Relaxed point defects in Ga2InAlO6 (Cm)

Each is one defect in a periodic cell, named by the atoms that it adds and removes. Nearby atoms may have rearranged, and its site needn't be the most stable one. Unless it was free, the lattice is the bulk crystal's, which may come from another functional.

O in place of one Ga atom (Al8Ga15In8O49, charge -4, atomic moments summing to 0.9 μB), loosely relaxed in r2SCAN:
80
Lattice="7.5589 1.545 -5.7699 -6.2038 7.725 0.0092 4.8487 7.725 5.7514" pbc="T T T"
O 3.225 6.16 -5.074
Ga 6.237 1.521 -4.606
Ga 6.212 4.634 -4.557
O 7.183 3.082 -4.267
O 1.036 7.734 -4.211
Al 2.889 4.654 -3.964
Al 2.904 7.723 -4.006
Al 2.852 10.812 -3.968
O 4.757 1.549 -3.432
O 4.763 7.725 -3.373
O 4.796 4.665 -3.346
O 2.672 6.119 -2.72
O 2.64 9.385 -2.724
O 2.722 3.097 -2.641
O 2.629 12.348 -2.6
In 4.766 3.084 -1.866
In -1.457 7.702 -1.906
In 4.667 12.378 -1.864
In 4.626 9.236 -1.778
O 6.788 6.183 -1.706
In 4.638 6.245 -1.633
O 0.656 4.704 -1.413
O 0.577 7.763 -1.393
O 6.698 9.275 -1.425
O 0.602 10.773 -1.371
O 6.7 12.376 -1.397
Ga 7.711 7.729 -1.175
Ga 1.592 3.145 -1.125
Ga 1.677 6.29 -1.117
Ga 1.709 9.201 -1.076
Ga 7.686 10.835 -1.124
Ga 1.475 12.373 -1.1
O 3.422 7.791 -0.807
O 10.473 9.249 -0.553
O 4.302 13.981 -0.563
O 3.963 4.529 -0.549
O -1.968 6.193 -0.507
O -1.974 9.243 -0.534
O 4.138 10.841 -0.511
O 5.732 6.273 0.363
O 8.003 7.752 0.642
O 1.737 3.076 0.719
O 1.708 6.186 0.729
O -4.336 7.764 0.696
O 8.102 10.868 0.663
O 1.681 12.472 0.749
O 1.68 9.359 0.767
Ga 4.781 4.763 1.141
Ga -1.342 6.2 1.213
Ga -1.339 9.303 1.194
Ga 4.888 10.725 1.19
Ga 4.927 13.897 1.163
O -0.368 4.641 1.431
O 5.945 9.337 1.438
O 5.881 12.331 1.417
O -0.374 7.748 1.53
O -0.438 10.887 1.472
Al 0.984 14.084 1.58
Al 7.68 9.324 1.736
Al 1.462 4.659 1.794
Al 1.533 7.754 1.805
Al 1.438 10.878 1.856
O 3.283 4.594 2.312
O 3.403 10.842 2.33
O 3.251 7.771 2.405
O -2.791 9.275 2.392
O -0.576 13.601 2.431
O 3.579 13.9 2.409
O 1.292 6.155 3.148
O 1.313 15.43 3.091
O 1.242 9.327 3.176
O 1.391 12.164 3.276
In 3.519 6.222 3.736
In 3.382 9.257 3.832
In 3.433 12.372 3.885
O 5.455 9.313 4.347
Ga 0.171 12.364 4.623
Ga 0.21 15.485 4.615
O -0.793 13.942 4.746
O 2.993 10.796 5.223

O in place of one Al atom (Al7Ga16In8O49, charge -1), loosely relaxed in r2SCAN:
80
Lattice="7.5589 1.545 -5.7699 -6.2038 7.725 0.0092 4.8487 7.725 5.7514" pbc="T T T"
O 3.147 6.206 -5.07
Ga 6.15 1.513 -4.604
Ga 6.173 4.528 -4.567
O 7.179 3.017 -4.284
O 0.981 7.739 -4.246
Al 2.855 4.646 -4.015
Al 2.848 7.748 -3.998
Al 2.853 10.752 -3.971
O 4.712 1.555 -3.397
O 4.695 4.63 -3.408
O 4.749 7.721 -3.396
O 2.698 9.272 -2.657
O 2.632 3.078 -2.599
O 2.66 6.224 -2.649
O 2.673 12.213 -2.584
O 8.854 7.256 -2.441
In 4.743 12.379 -1.869
In 4.642 3.098 -1.835
In 4.681 6.169 -1.849
In -1.521 7.736 -1.836
In 4.746 9.257 -1.826
O 6.84 9.259 -1.497
O 0.475 10.873 -1.524
O 0.559 4.664 -1.365
O 0.551 7.802 -1.402
O 6.752 12.402 -1.385
O 6.675 6.133 -1.348
Ga 1.471 6.24 -1.24
Ga 1.535 9.371 -1.158
Ga 7.758 10.853 -1.16
Ga 1.494 3.091 -1.092
Ga 7.709 7.671 -1.099
Ga 1.509 12.342 -1.085
O 4.063 4.653 -0.509
O -1.974 6.163 -0.51
O 4.207 7.714 -0.51
O -1.941 9.261 -0.474
O 10.304 9.273 -0.535
O 4.382 10.835 -0.541
O 4.28 13.894 -0.503
O 1.996 9.723 0.501
O 1.735 3.055 0.744
O 1.513 6.134 0.706
O -4.412 7.718 0.677
O 7.966 7.736 0.72
O 7.968 10.83 0.686
O 1.816 12.459 0.716
Ga 4.822 4.653 1.17
Ga -1.404 6.015 1.194
Ga 4.878 7.733 1.206
Ga -1.247 9.284 1.213
Ga 4.884 10.83 1.196
Ga 4.869 13.907 1.197
O 1.19 7.389 1.289
O -0.346 7.57 1.412
O 5.838 6.164 1.47
O 5.863 9.286 1.46
O -0.355 10.864 1.46
O 5.858 12.38 1.543
O -0.421 4.519 1.578
Al 7.694 9.285 1.773
Al 1.541 10.872 1.768
Al 1.488 13.931 1.81
Al 1.415 4.474 1.983
O 3.358 4.59 2.318
O -2.72 9.224 2.362
O 3.461 10.898 2.374
O 3.422 13.947 2.388
O 3.617 7.697 2.487
O 1.32 12.474 3.139
O 1.307 9.624 3.191
O 1.287 15.472 3.158
In 3.271 9.248 3.82
In 3.274 6.188 3.867
In 3.351 12.349 3.905
O 5.348 9.301 4.356
O -0.853 13.906 4.375
Ga 0.169 12.395 4.614
Ga 0.086 15.465 4.606
O 2.884 10.807 5.245

O in place of one Al atom (Al7Ga16In8O49, charge -3), loosely relaxed in r2SCAN:
80
Lattice="7.5589 1.545 -5.7699 -6.2038 7.725 0.0092 4.8487 7.725 5.7514" pbc="T T T"
O 3.118 6.177 -5.079
Ga 6.164 1.517 -4.605
Ga 6.184 4.594 -4.542
O 7.161 3.034 -4.265
O 1.01 7.738 -4.328
Al 2.838 4.657 -3.967
Al 2.896 7.732 -3.998
Al 2.832 10.751 -3.957
O 4.744 7.608 -3.459
O 4.713 1.559 -3.407
O 4.707 4.633 -3.389
O 2.736 9.264 -2.677
O 2.643 3.103 -2.575
O 2.614 6.178 -2.632
O 2.612 12.283 -2.557
O 8.861 7.334 -2.503
In 4.952 9.266 -2.081
In 4.653 6.2 -1.852
In 4.685 3.106 -1.847
In -1.508 7.75 -1.812
In 4.658 12.371 -1.787
O 0.574 7.864 -1.652
O 0.513 4.644 -1.467
O 0.516 10.847 -1.505
O 6.709 12.382 -1.395
O 6.676 6.178 -1.333
Ga 1.388 6.245 -1.188
Ga 1.608 9.34 -1.162
O 6.874 9.264 -1.175
Ga 1.477 3.117 -1.09
Ga 7.773 7.666 -1.082
Ga 7.772 10.872 -1.122
Ga 1.451 12.365 -1.076
O 4.279 7.817 -0.585
O 4.386 10.724 -0.583
O 4.216 4.645 -0.507
O -1.87 6.21 -0.454
O -1.967 9.301 -0.487
O 10.321 9.279 -0.546
O 4.231 13.933 -0.477
O 1.955 9.622 0.541
O 1.985 5.695 0.609
O 0.854 6.713 0.629
O 1.71 3.005 0.73
O -4.414 7.712 0.668
O 7.994 10.868 0.729
O 1.792 12.438 0.73
O 8.009 7.715 0.754
Ga 4.871 7.77 1.141
Ga 4.849 4.682 1.207
Ga -1.073 6.223 1.223
Ga -1.395 9.361 1.246
Ga 4.86 10.81 1.163
Ga 4.862 13.915 1.221
O 5.847 6.209 1.476
O 5.869 9.3 1.527
O -0.361 10.877 1.478
O 5.839 12.367 1.487
O -0.374 4.534 1.59
Al 7.703 9.297 1.767
Al 1.518 10.821 1.756
Al 1.493 13.935 1.831
Al 1.463 4.467 1.929
O -0.898 7.838 2.027
O 3.421 4.554 2.39
O -2.918 9.409 2.356
O 3.438 10.912 2.356
O 3.411 13.941 2.4
O 3.642 7.726 2.464
O 1.296 12.513 3.178
O 1.3 15.476 3.18
O 1.326 9.678 3.251
In 3.277 6.201 3.828
In 3.296 9.266 3.812
In 3.303 12.366 3.949
O 5.35 9.304 4.366
O -0.865 13.914 4.361
Ga 0.11 12.379 4.621
Ga 0.089 15.469 4.609
O 2.9 10.798 5.266

O in place of one Al atom (Al7Ga16In8O49, charge -5), loosely relaxed in r2SCAN:
80
Lattice="7.5589 1.545 -5.7699 -6.2038 7.725 0.0092 4.8487 7.725 5.7514" pbc="T T T"
O 3.096 6.173 -5.13
Ga 6.228 1.514 -4.622
Ga 6.219 4.614 -4.591
O 7.146 3.079 -4.176
O 0.976 7.689 -4.174
Al 2.828 4.644 -4.019
Al 2.847 7.706 -4.025
Al 2.833 10.767 -3.976
O 4.729 1.517 -3.492
O 4.726 4.661 -3.46
O 4.703 7.699 -3.458
O 2.65 6.184 -2.67
O 2.642 9.246 -2.667
O 2.68 3.14 -2.639
O 8.867 7.173 -2.581
O 2.666 12.206 -2.624
In 4.71 3.081 -1.948
In 4.695 6.196 -1.882
In 4.678 9.289 -1.908
In 4.718 12.397 -1.877
In -1.623 7.714 -1.8
O 0.517 4.676 -1.527
O 6.669 9.241 -1.522
O 0.509 10.861 -1.488
O 6.713 6.231 -1.431
O 0.504 7.758 -1.414
O 6.732 12.255 -1.388
Ga 1.501 3.151 -1.162
Ga 7.851 7.825 -1.177
Ga 7.855 10.67 -1.194
Ga 1.492 12.415 -1.174
Ga 1.503 6.214 -1.133
Ga 1.501 9.311 -1.136
O 9.202 9.255 -1.001
O 4.266 4.607 -0.603
O 4.152 7.74 -0.581
O 4.272 10.852 -0.571
O -1.99 6.114 -0.512
O -1.983 9.326 -0.541
O 4.257 13.939 -0.493
O 1.991 5.8 0.509
O 1.99 9.624 0.52
O -4.492 7.7 0.648
O 1.693 2.995 0.668
O 7.894 7.698 0.716
O 7.9 10.85 0.704
O 1.779 12.455 0.651
Ga 4.822 4.645 1.132
Ga 4.832 7.733 1.119
Ga 4.858 10.821 1.146
Ga -1.32 6.193 1.203
Ga -1.313 9.269 1.188
Ga 4.831 13.903 1.221
O 5.839 9.281 1.349
O -0.385 4.606 1.444
O 5.81 6.175 1.363
O -0.46 7.728 1.441
O -0.374 10.852 1.418
O 5.824 12.374 1.488
Al 1.514 4.593 1.723
Al 7.658 9.266 1.722
Al 1.525 10.862 1.704
Al 1.433 13.938 1.785
O 3.422 4.53 2.312
O -2.838 9.268 2.309
O 3.442 10.909 2.31
O 3.618 7.713 2.43
O 3.369 13.958 2.375
O 1.322 12.477 3.077
O 1.305 9.804 3.173
O 1.206 15.484 3.165
In 3.198 6.237 3.838
In 3.2 9.202 3.81
In 3.322 12.319 3.883
O 5.388 9.444 4.069
O -0.833 13.715 4.107
Ga 0.143 12.257 4.533
Ga -0.254 15.443 4.601
O 4.033 7.729 5.184
O 2.889 10.762 5.237

O in place of one Al atom (Al7Ga16In8O49, charge -2, atomic moments summing to 0.9 μB), loosely relaxed in r2SCAN:
80
Lattice="7.5589 1.545 -5.7699 -6.2038 7.725 0.0092 4.8487 7.725 5.7514" pbc="T T T"
O 3.128 6.194 -5.069
Ga 6.159 1.533 -4.589
Ga 6.199 4.612 -4.561
O 7.158 3.056 -4.256
O 0.97 7.74 -4.239
Al 2.849 4.643 -4.013
Al 2.841 7.741 -3.985
Al 2.826 10.768 -3.942
O 4.705 1.541 -3.398
O 4.712 4.64 -3.409
O 4.7 7.698 -3.385
O 2.648 6.191 -2.659
O 2.635 3.111 -2.619
O 2.659 9.248 -2.626
O 2.623 12.249 -2.576
O 8.865 7.307 -2.483
In 4.662 3.102 -1.862
In 4.743 9.27 -1.87
In 4.673 6.177 -1.845
In -1.553 7.742 -1.785
In 4.7 12.388 -1.845
O 0.482 10.812 -1.478
O 0.521 4.613 -1.42
O 6.683 6.124 -1.378
O 0.529 7.743 -1.398
O 6.819 9.257 -1.443
O 6.726 12.395 -1.394
Ga 1.445 6.172 -1.277
Ga 7.74 10.849 -1.17
Ga 1.52 3.082 -1.091
Ga 7.709 7.664 -1.129
Ga 1.533 9.295 -1.086
Ga 1.476 12.314 -1.07
O 4.132 4.641 -0.519
O -2.034 6.155 -0.501
O 4.256 7.735 -0.511
O -2.086 9.316 -0.511
O 10.324 9.277 -0.524
O 4.369 10.825 -0.54
O 4.24 13.913 -0.49
O 2.039 9.719 0.537
O 1.827 5.869 0.571
O 1.711 3.063 0.748
O -4.449 7.72 0.698
O 7.955 7.731 0.703
O 7.978 10.837 0.678
O 1.796 12.446 0.724
O 1.809 7.193 1.015
Ga 4.831 4.641 1.18
Ga -1.382 6.185 1.221
Ga 4.918 7.747 1.199
Ga -1.373 9.275 1.201
Ga 4.859 10.834 1.2
Ga 4.846 13.916 1.208
O -0.41 4.619 1.532
O 5.844 6.16 1.462
O -0.532 7.727 1.461
O 5.875 9.312 1.467
O -0.388 10.833 1.457
O 5.845 12.387 1.514
Al 7.7 9.292 1.755
Al 1.504 10.845 1.784
Al 1.484 13.931 1.81
Al 1.422 4.501 1.953
O 3.384 4.584 2.35
O -2.85 9.284 2.38
O 3.454 10.909 2.39
O 3.399 13.956 2.397
O 3.746 7.728 2.559
O 1.292 12.465 3.136
O 1.269 15.465 3.148
O 1.328 9.648 3.233
In 3.289 9.271 3.849
In 3.278 6.196 3.867
In 3.31 12.358 3.924
O 5.368 9.301 4.379
O -0.854 13.896 4.394
Ga 0.155 12.38 4.62
Ga 0.087 15.456 4.616
O 2.879 10.812 5.264

O in place of one Al atom (Al7Ga16In8O49, charge -4, atomic moments summing to 0.9 μB), loosely relaxed in r2SCAN:
80
Lattice="7.5589 1.545 -5.7699 -6.2038 7.725 0.0092 4.8487 7.725 5.7514" pbc="T T T"
O 3.124 6.178 -5.127
Ga 6.204 4.608 -4.606
Ga 0.093 9.244 -4.425
O 7.186 3.106 -4.175
O 1.006 7.668 -4.16
Al 2.84 4.641 -4.031
Al 2.865 7.699 -4.019
Al 2.851 10.785 -3.97
O 4.726 4.631 -3.458
O 4.716 7.692 -3.456
O 4.723 1.521 -3.443
O 2.661 6.165 -2.674
O 2.651 9.225 -2.677
O 2.65 3.116 -2.643
O 8.854 7.147 -2.592
O 2.67 12.162 -2.6
In 4.675 3.082 -1.909
In 4.688 6.181 -1.888
In 4.702 9.284 -1.927
In 4.695 12.388 -1.879
In -1.558 7.71 -1.803
O 0.504 4.644 -1.526
O 6.705 9.249 -1.505
O 0.493 10.811 -1.497
O 6.703 6.18 -1.423
O 0.532 7.74 -1.419
O 6.719 12.333 -1.404
Ga 1.486 3.121 -1.155
Ga 1.51 6.177 -1.151
Ga 7.798 7.753 -1.202
O 9.136 9.263 -1.236
Ga 7.802 10.756 -1.219
Ga 1.482 12.359 -1.174
Ga 1.529 9.288 -1.135
O 4.257 4.615 -0.59
O 4.208 7.744 -0.582
O 4.326 10.832 -0.575
O -2.013 6.132 -0.518
O -2.036 9.298 -0.541
O 11.101 9.275 -0.474
O 4.238 13.944 -0.513
O 1.99 5.831 0.507
O 2.027 9.62 0.512
O -4.514 7.704 0.642
O 1.727 3.014 0.675
O 7.916 7.713 0.686
O 7.926 10.841 0.674
O 1.778 12.441 0.651
Ga 4.841 4.648 1.131
Ga 4.85 7.739 1.126
Ga 4.873 10.827 1.147
Ga -1.314 6.191 1.188
Ga -1.326 9.262 1.172
Ga 4.838 13.906 1.19
O -0.388 4.598 1.421
O 5.824 6.183 1.405
O -0.465 7.728 1.443
O 5.85 9.287 1.413
O -0.371 10.841 1.381
O 5.839 12.381 1.467
Al 1.509 4.61 1.684
Al 7.676 9.272 1.712
Al 1.515 10.849 1.671
Al 1.461 13.934 1.762
O 3.442 4.542 2.317
O -2.832 9.266 2.309
O 3.454 10.921 2.313
O 3.646 7.723 2.449
O 3.38 13.964 2.353
O 1.296 12.535 3.092
O 1.256 15.5 3.146
O 1.297 9.84 3.159
In 3.207 6.211 3.787
In 3.207 9.241 3.767
In 3.299 12.34 3.88
O 5.35 9.353 4.235
O -0.863 13.843 4.26
Ga 0.131 12.335 4.549
Ga -0.032 15.461 4.554
O 2.871 10.769 5.221

O in place of one In atom (Al8Ga16In7O49, charge +1, atomic moments summing to 1.8 μB), loosely relaxed in r2SCAN:
80
Lattice="7.5589 1.545 -5.7699 -6.2038 7.725 0.0092 4.8487 7.725 5.7514" pbc="T T T"
O 3.101 6.162 -5.098
Ga 6.224 1.535 -4.563
Ga 6.213 4.656 -4.556
O 7.198 3.096 -4.301
O 0.987 7.696 -4.301
Al 2.887 4.638 -3.986
Al 2.871 7.751 -3.997
Al 2.873 10.776 -3.994
O 4.672 7.703 -3.483
O 4.766 1.564 -3.39
O 4.744 4.664 -3.402
O 2.56 9.269 -2.732
O 2.674 3.107 -2.638
O 2.658 6.203 -2.62
O 2.653 12.352 -2.613
In 4.704 6.333 -1.926
In 4.709 12.209 -1.943
In 4.694 3.158 -1.832
In -1.498 7.743 -1.836
O 6.809 9.278 -1.572
O 0.532 4.62 -1.454
O 6.721 6.223 -1.422
O 0.554 7.732 -1.437
O 0.542 10.827 -1.431
O 6.723 12.329 -1.431
Ga 1.514 3.079 -1.156
Ga 7.735 7.739 -1.153
Ga 1.519 9.28 -1.155
Ga 1.492 6.165 -1.149
O 4.674 9.267 -1.09
Ga 7.736 10.819 -1.147
Ga 1.482 12.389 -1.149
O 4.233 4.792 -0.556
O 4.243 13.738 -0.553
O -2 6.199 -0.511
O 10.415 9.211 -0.521
O -2.011 9.31 -0.523
O 4.207 8.09 -0.429
O 4.219 10.452 -0.436
O -4.463 7.721 0.646
O 1.74 3.107 0.673
O 1.81 6.2 0.669
O 8.029 7.719 0.662
O 1.787 9.279 0.672
O 8.011 10.809 0.673
O 1.802 12.346 0.67
Ga 4.837 4.641 1.165
Ga -1.389 6.216 1.225
Ga -1.39 9.252 1.209
Ga 4.849 13.874 1.172
O 5.865 6.179 1.435
Ga 4.937 7.74 1.373
Ga 4.936 10.774 1.372
O -0.368 4.664 1.493
O -0.353 7.734 1.455
O 5.936 9.258 1.488
O -0.387 10.816 1.471
O 5.856 12.336 1.466
Al 1.5 4.651 1.768
Al 1.496 7.73 1.757
Al 7.794 9.265 1.758
Al 1.481 10.812 1.764
Al 1.54 13.896 1.76
O 3.38 4.616 2.338
O -2.888 9.296 2.276
O 3.4 7.714 2.371
O 3.397 10.798 2.37
O 3.398 13.893 2.351
O 1.316 6.174 3.118
O 1.31 9.269 3.115
O 1.3 12.334 3.112
O 1.324 15.437 3.102
In 3.329 6.101 3.927
In 3.321 12.366 3.926
In 3.315 9.244 3.95
O 5.391 9.264 4.253
O -0.812 13.894 4.267
Ga 0.139 12.343 4.597
Ga 0.162 15.439 4.584
O 2.839 10.809 5.256

O in place of one In atom (Al8Ga16In7O49, charge -1), loosely relaxed in r2SCAN:
80
Lattice="7.5589 1.545 -5.7699 -6.2038 7.725 0.0092 4.8487 7.725 5.7514" pbc="T T T"
O 3.085 6.172 -5.095
Ga 6.242 1.545 -4.555
Ga 6.204 4.666 -4.563
O 7.181 3.116 -4.313
O 0.976 7.694 -4.317
Al 2.88 4.663 -3.976
Al 2.879 7.793 -3.973
Al 2.877 10.737 -3.975
O 4.684 7.682 -3.502
O 4.76 1.564 -3.4
O 4.74 4.671 -3.401
O 2.558 9.279 -2.765
O 2.669 3.089 -2.624
O 2.643 6.165 -2.633
O 2.654 12.372 -2.601
In 4.721 12.182 -1.958
In 4.719 3.164 -1.853
In 4.672 6.389 -1.888
In -1.469 7.75 -1.842
O 6.831 9.319 -1.593
O 0.539 4.621 -1.442
O 6.706 6.238 -1.413
O 0.572 7.732 -1.428
O 0.56 10.824 -1.41
O 6.732 12.34 -1.437
Ga 7.692 7.784 -1.169
Ga 1.607 9.271 -1.198
Ga 7.736 10.819 -1.152
Ga 1.469 12.406 -1.154
Ga 1.527 3.082 -1.125
Ga 1.508 6.171 -1.14
O 4.895 9.257 -0.894
O 4.236 4.763 -0.56
O 4.259 13.719 -0.559
O -1.967 6.199 -0.525
O 10.426 9.22 -0.519
O -1.986 9.315 -0.54
O 4.331 10.484 -0.47
O 3.946 7.829 -0.407
O -4.445 7.719 0.619
O 1.738 3.101 0.69
O 1.796 6.176 0.683
O 8.007 7.73 0.659
O 1.787 9.301 0.661
O 7.973 10.813 0.687
O 1.794 12.364 0.671
Ga 4.838 4.642 1.162
Ga -1.39 6.216 1.23
Ga 4.831 7.715 1.243
Ga -1.38 9.257 1.2
Ga 4.861 13.873 1.163
Ga 4.944 10.761 1.345
O 5.845 6.189 1.45
O -0.338 7.736 1.415
O -0.37 4.663 1.497
O -0.379 10.824 1.473
O 5.849 12.334 1.488
O 5.878 9.209 1.562
Al 1.5 7.739 1.748
Al 1.494 4.627 1.775
Al 7.753 9.261 1.771
Al 1.483 10.815 1.753
Al 1.515 13.913 1.76
O 3.387 4.615 2.34
O -2.866 9.303 2.252
O 3.398 13.903 2.339
O 3.372 7.71 2.393
O 3.404 10.817 2.357
O 1.31 6.162 3.125
O 1.325 9.305 3.11
O 1.3 12.357 3.116
O 1.337 15.433 3.109
In 3.313 6.096 3.927
In 3.325 9.249 3.935
In 3.33 12.367 3.91
O 5.388 9.274 4.288
O -0.822 13.896 4.263
Ga 0.137 12.351 4.609
Ga 0.152 15.441 4.57
O 2.836 10.817 5.243

O in place of one In atom (Al8Ga16In7O49, charge -3), loosely relaxed in r2SCAN:
80
Lattice="7.5589 1.545 -5.7699 -6.2038 7.725 0.0092 4.8487 7.725 5.7514" pbc="T T T"
O 3.09 6.136 -5.078
Ga 6.283 1.506 -4.563
Ga 6.222 4.634 -4.565
O 7.208 3.086 -4.325
O 0.991 7.639 -4.309
Al 2.904 7.761 -3.961
Al 2.904 10.712 -4.016
Al 2.835 4.615 -3.947
O 4.719 7.626 -3.515
O 4.798 1.551 -3.412
O 4.767 4.634 -3.397
O 2.623 9.253 -2.823
O 2.656 6.094 -2.655
O 2.655 12.41 -2.684
O 2.715 3.066 -2.637
In 4.875 3.134 -1.856
In 4.7 6.356 -1.859
In -1.291 7.751 -1.86
In 4.691 12.007 -1.885
O 6.739 12.392 -1.457
O 0.61 4.688 -1.443
O 6.759 6.142 -1.383
O 0.75 7.818 -1.359
O 6.754 9.371 -1.447
O 0.705 10.77 -1.362
Ga 1.541 3.113 -1.185
Ga 1.635 6.24 -1.07
Ga 7.639 7.718 -1.102
Ga 2.022 9.334 -1.069
Ga 7.764 10.91 -1.106
Ga 1.682 12.307 -1.064
O 5.433 9.98 -0.987
O 4.264 4.671 -0.553
O -1.864 6.206 -0.557
O -1.902 9.286 -0.575
O 4.234 13.736 -0.577
O 3.802 7.64 -0.474
O 10.493 9.23 -0.53
O 3.426 10.946 -0.474
O 1.738 3.067 0.628
O -4.422 7.675 0.587
O 7.972 7.758 0.698
O 7.996 10.798 0.704
O 1.732 6.115 0.776
O 1.755 9.245 0.794
O 1.675 12.449 0.787
Ga 4.742 10.675 0.894
Ga 4.707 7.714 1.106
Ga 4.874 13.805 1.137
Ga 4.846 4.645 1.189
Ga -1.361 6.185 1.212
Ga -1.337 9.268 1.172
O 5.785 12.211 1.395
O -0.365 4.63 1.504
O 5.783 6.232 1.487
O -0.366 7.722 1.512
O 5.764 9.202 1.525
O -0.36 10.828 1.513
Al 1.501 4.53 1.76
Al 1.473 7.702 1.813
Al 7.683 9.273 1.811
Al 1.508 10.826 1.772
Al 1.463 13.954 1.828
O -2.857 9.331 2.153
O 3.394 10.809 2.333
O 3.427 13.928 2.339
O 3.376 4.59 2.351
O 3.34 7.681 2.402
O 1.371 15.459 3.122
O 1.244 6.277 3.228
O 1.314 9.305 3.191
O 1.325 12.413 3.189
In 3.301 6.072 3.909
In 3.37 9.251 3.88
In 3.404 12.354 3.863
O 5.421 9.283 4.285
O -0.829 13.91 4.278
Ga 0.167 15.447 4.546
Ga 0.138 12.382 4.633
O 2.895 10.815 5.226

O in place of one In atom (Al8Ga16In7O49, charge -5), loosely relaxed in r2SCAN:
80
Lattice="7.5589 1.545 -5.7699 -6.2038 7.725 0.0092 4.8487 7.725 5.7514" pbc="T T T"
O 3.131 6.149 -5.067
Ga 6.254 1.472 -4.569
Ga 6.265 4.607 -4.508
O 7.198 3.029 -4.296
O 0.999 7.626 -4.311
Al 2.841 4.62 -3.962
Al 2.893 10.678 -3.968
Al 2.899 7.752 -3.931
O 4.718 7.631 -3.482
O 4.78 1.553 -3.415
O 4.777 4.639 -3.382
O 2.614 9.213 -2.782
O 2.65 12.276 -2.719
O 2.681 3.074 -2.619
O 2.684 6.112 -2.633
O 7.898 9.323 -2.028
In 4.832 3.133 -1.858
In -1.321 7.748 -1.856
In 4.663 11.94 -1.855
In 4.738 6.39 -1.807
O 0.581 4.712 -1.469
O 6.641 12.612 -1.506
O 6.801 6.149 -1.373
O 0.726 7.816 -1.368
O 0.65 10.734 -1.339
Ga 1.45 3.107 -1.197
Ga 7.831 7.693 -1.2
Ga 1.609 6.236 -1.087
Ga 7.463 10.911 -1.135
Ga 2.012 9.321 -0.978
Ga 1.707 12.239 -1.034
O 5.666 10.372 -0.815
O 4.298 4.701 -0.557
O -1.94 6.177 -0.603
O -1.956 9.283 -0.588
O 4.139 13.69 -0.55
O -1.754 3.151 -0.481
O 3.825 7.732 -0.457
O 10.496 9.135 -0.536
O 3.214 10.87 -0.488
O 1.72 3.036 0.609
O -4.419 7.675 0.604
O 1.754 6.068 0.737
O 7.912 7.785 0.655
O 7.985 10.823 0.699
Ga 4.764 10.698 0.811
O 1.59 12.463 0.818
O 1.664 9.142 0.949
Ga 4.867 13.804 1.127
Ga 4.888 4.619 1.182
Ga -1.431 6.093 1.153
Ga 4.622 7.747 1.183
Ga -1.351 9.229 1.153
O -0.435 7.625 1.325
O 5.799 12.256 1.437
O -0.362 4.617 1.524
O 5.711 6.265 1.516
O -0.369 10.782 1.466
O 5.712 9.204 1.559
Al 1.539 4.477 1.792
Al 7.636 9.303 1.771
Al 1.491 10.807 1.826
Al 1.411 14.001 1.827
Al 1.33 7.506 1.914
O -2.852 9.267 2.162
O 3.436 4.487 2.309
O 3.43 10.832 2.259
O 3.427 13.981 2.316
O 3.225 7.658 2.476
O 1.411 5.776 3.113
O 1.337 15.524 3.107
O 1.329 12.656 3.193
O 1.321 10.017 3.465
In 3.379 12.342 3.793
In 3.382 5.968 3.894
In 3.204 9.25 3.941
O 5.324 9.28 4.283
O -0.817 13.959 4.331
Ga 0.197 12.427 4.633
Ga 0.151 15.502 4.556

O in place of one In atom (Al8Ga16In7O49, charge -2, atomic moments summing to 0.9 μB), loosely relaxed in r2SCAN:
80
Lattice="7.5589 1.545 -5.7699 -6.2038 7.725 0.0092 4.8487 7.725 5.7514" pbc="T T T"
O 3.083 6.138 -5.081
Ga 6.269 1.526 -4.567
Ga 6.205 4.643 -4.555
O 7.204 3.099 -4.337
O 0.987 7.669 -4.311
Al 2.899 7.773 -3.965
Al 2.904 10.718 -3.99
Al 2.827 4.634 -3.931
O 4.715 7.637 -3.511
O 4.785 1.559 -3.412
O 4.754 4.639 -3.385
O 2.62 9.256 -2.817
O 2.641 6.101 -2.661
O 2.639 12.401 -2.662
O 2.694 3.07 -2.639
In 4.679 6.367 -1.861
In -1.308 7.766 -1.856
In 4.662 12.099 -1.867
In 4.854 3.135 -1.849
O 6.931 9.286 -1.511
O 0.586 4.673 -1.426
O 6.742 6.126 -1.392
O 0.696 10.73 -1.36
O 6.716 12.343 -1.417
O 0.727 7.8 -1.349
Ga 1.543 3.115 -1.156
O 5.615 9.546 -1.211
Ga 1.621 6.221 -1.079
Ga 7.79 7.581 -1.113
Ga 2.012 9.277 -1.071
Ga 7.854 10.945 -1.089
Ga 1.614 12.286 -1.081
O 4.259 4.682 -0.556
O -1.927 9.293 -0.553
O 4.214 13.802 -0.564
O -1.902 6.237 -0.542
O 3.728 7.641 -0.489
O 10.453 9.236 -0.533
O 3.621 10.889 -0.474
O -4.416 7.701 0.596
O 1.76 3.067 0.658
O 7.97 7.758 0.685
O 7.982 10.802 0.708
O 1.738 6.12 0.764
O 1.772 9.272 0.791
O 1.699 12.437 0.767
Ga 4.666 10.787 1.045
Ga 4.68 7.738 1.065
Ga 4.841 4.658 1.18
Ga -1.364 6.196 1.217
Ga -1.351 9.277 1.193
Ga 4.855 13.851 1.153
O 5.741 9.271 1.355
O 5.777 12.262 1.423
O -0.373 4.636 1.497
O 5.771 6.259 1.46
O -0.359 7.732 1.533
O -0.372 10.839 1.521
Al 1.494 4.559 1.782
Al 1.491 7.709 1.775
Al 7.691 9.283 1.807
Al 1.482 10.837 1.788
Al 1.452 13.952 1.824
O -2.838 9.307 2.244
O 3.391 4.586 2.364
O 3.347 7.71 2.394
O 3.353 10.84 2.396
O 3.404 13.931 2.354
O 1.347 15.482 3.094
O 1.3 6.183 3.177
O 1.323 9.307 3.178
O 1.292 12.404 3.179
In 3.348 6.105 3.892
In 3.376 9.258 3.906
In 3.37 12.379 3.914
O 5.431 9.289 4.237
O -0.808 13.919 4.283
Ga 0.117 12.37 4.637
Ga 0.186 15.459 4.555
O 2.842 10.811 5.243
